Relaxed structures from a DFT study of a regular Ge-Ge bond near the interface of nitrided GeO2 on Ge(001)

They can include metastable forms and reference structures, such as a clean host or a free molecule. Learned potentials proposed many of the starting structures, and made any amorphous part.

A reaction's end (Ge125H5N8O56, charge +1), relaxed in HSE06:
194
Lattice="11.3532 0 0 0 11.3532 0 0.4159 -0.037 28.0251" pbc="T T T"
O 5.523 0.019 0.193
O 5.629 5.452 0.217
O 0.192 6.244 0.305
Ge 6.88 6.588 0.785
Ge 4.499 10.052 0.829
Ge 1.181 0.921 0.868
Ge 4.451 4.385 1.024
Ge 10.657 10.577 0.977
Ge 1.552 7.116 1.118
Ge 7.67 1.891 1.198
Ge 9.505 3.554 1.183
Ge 5.861 8.459 2.115
Ge 0.182 2.721 2.231
Ge 8.593 5.587 2.238
Ge 8.798 0.054 2.325
Ge 0.18 8.709 2.312
Ge 2.943 11.289 2.279
Ge 5.802 2.856 2.393
Ge 2.97 5.671 2.436
Ge 10.07 7.116 3.567
Ge 7.309 9.877 3.57
Ge 4.375 1.366 3.688
Ge 1.532 4.184 3.699
Ge 4.44 7.156 3.709
Ge 10.134 1.438 3.826
Ge 7.211 4.284 3.813
Ge 1.614 9.942 3.831
Ge 0.115 5.67 5.041
Ge 5.858 11.288 5.03
Ge 2.967 2.79 5.122
Ge 8.674 8.49 5.065
Ge 0.187 0.013 5.208
Ge 8.672 2.859 5.174
Ge 5.82 5.739 5.169
Ge 3.033 8.509 5.178
Ge 7.247 1.373 6.498
Ge 4.389 4.252 6.513
Ge 10.09 4.293 6.549
Ge 1.572 7.044 6.501
Ge 4.461 9.935 6.547
Ge 10.092 9.905 6.525
Ge 1.583 1.423 6.609
Ge 7.263 7.136 6.557
Ge 5.824 2.814 7.896
Ge 8.679 5.708 7.947
Ge 0.171 8.48 7.915
Ge 8.675 11.338 7.936
Ge 0.148 2.863 7.975
Ge 2.982 5.652 7.955
Ge 5.845 8.524 7.989
Ge 3.024 11.338 7.956
Ge 4.424 1.413 9.348
Ge 7.238 4.263 9.3
Ge 1.605 9.883 9.342
Ge 10.075 1.424 9.382
Ge 1.577 4.249 9.395
Ge 4.406 7.081 9.386
Ge 10.11 7.103 9.361
Ge 7.275 9.943 9.378
Ge 0.178 11.304 10.731
Ge 5.843 0.011 10.755
Ge 3.006 2.806 10.769
Ge 8.629 2.893 10.757
Ge 5.847 5.644 10.769
Ge 0.169 5.697 10.776
Ge 2.999 8.497 10.83
Ge 8.693 8.514 10.768
Ge 1.608 1.339 12.154
Ge 7.185 1.488 12.161
Ge 4.429 4.212 12.182
Ge 10.054 4.332 12.169
Ge 7.28 7.086 12.171
Ge 4.477 9.937 12.202
Ge 10.125 9.904 12.18
Ge 1.566 7.064 12.253
Ge 8.667 0.069 13.433
Ge 11.462 2.793 13.413
Ge 3.075 -0.012 13.633
Ge 3.029 5.596 13.596
Ge 5.898 8.493 13.607
Ge 5.759 2.809 13.7
Ge 8.683 5.766 13.678
Ge 11.471 8.463 13.68
Ge 1.516 4.099 14.85
Ge 10.042 1.457 14.863
Ge 7.348 10.034 14.9
Ge 7.272 4.248 14.988
Ge 4.462 7.046 14.983
Ge 1.644 9.891 14.975
Ge 4.371 1.375 15.243
Ge 9.986 7.207 15.279
Ge 11.562 0.081 16.145
Ge 0.339 5.704 16.226
Ge 8.723 2.878 16.334
Ge 2.763 8.141 16.325
Ge 6.01 5.788 16.396
Ge 2.508 2.545 16.501
O 1.668 6.796 16.539
Ge 9.054 9.263 16.487
Ge 5.972 11.281 16.489
O 7.213 7.02 16.893
N 1.228 1.313 17.175
H 9.652 3.723 17.199
N 10.462 10.297 17.161
O 4.979 10.194 17.482
Ge 7.226 1.611 17.758
O 11.531 4.779 17.756
O 5.35 5.246 17.944
N 2.934 3.6 18.008
O 3.197 8.239 18.025
O 5.693 2.477 18.055
N 8.088 9.382 18.089
Ge 7.328 7.775 18.482
Ge 4.671 3.775 18.589
Ge 4.555 9.03 18.713
Ge 1.552 0.64 18.821
Ge 1.53 4.449 18.835
Ge 11.094 9.629 18.766
O 1.368 10.252 18.785
O 11.221 7.897 18.898
O 5.752 7.865 19.179
O 3.199 0.945 19.282
N 8.188 1.144 19.296
O 8.385 6.822 19.445
Ge 8.423 10.638 19.439
O 1.886 5.98 19.583
O 8.592 4.021 19.805
O 10.019 10.216 20.027
O 0.441 0.955 20.12
O 0.883 3.61 20.212
Ge 0.518 6.891 20.173
O 4.78 3.781 20.338
O 4.134 9.708 20.253
Ge 8.897 5.591 20.528
O 7.169 10.151 20.535
Ge 3.899 0.013 20.584
Ge 8.449 2.448 20.612
O 10.584 5.904 20.844
O 5.375 0.876 20.859
Ge 11.615 2.321 21.163
Ge 5.375 2.535 21.412
O 1.22 7.85 21.444
O 9.915 2.349 21.586
O 7.088 2.702 21.733
O 2.884 0.09 21.988
O 8.012 5.684 22.041
Ge 7.219 9.981 22.255
O 8.197 8.532 22.412
O 1.225 2.26 22.639
O 4.193 2.571 22.734
H 5.837 9.937 22.857
Ge 2.783 1.529 22.965
Ge 7.609 7.043 23.04
O 8.195 11.283 22.95
Ge 1.592 7.432 23.078
O 5.883 7.218 23.218
O 1.69 5.662 23.3
O 3.164 8.062 23.534
O 11.63 8.262 23.904
Ge 4.541 7.301 24.305
O 2.92 0.91 24.587
O 8.411 6.949 24.575
Ge 8.512 0 24.656
O 4.201 5.63 24.701
Ge 2.533 5.133 24.764
O 9.265 1.553 25.031
Ge 11.048 9.342 25.132
O 9.39 9.9 25.091
O 0.45 10.921 25.238
O 2.57 3.482 25.313
H 7.062 4.172 25.291
O 6.928 11.272 25.447
N 8.017 4.249 25.617
Ge 2.035 0.014 25.791
O 4.936 8.175 25.768
Ge 8.61 5.922 25.925
O 1.759 6.256 25.851
O 2.672 9.787 26.122
O 5.001 1.885 26.186
Ge 8.729 2.711 26.227
O 10.353 5.591 26.15
Ge 3.404 2.54 26.588
O 11.18 8.319 26.565
Ge 11.66 6.652 26.675
Ge 6.311 0.879 26.776
H 10.415 4.224 26.807
Ge 3.884 8.874 26.995
N 2.222 1.225 27.146
O 10.137 3.344 27.23
O 8.109 6.902 27.275
N 7.711 1.836 27.405
H 10.51 10.239 27.625
O 3.034 7.595 27.838
O 3.696 3.669 27.89
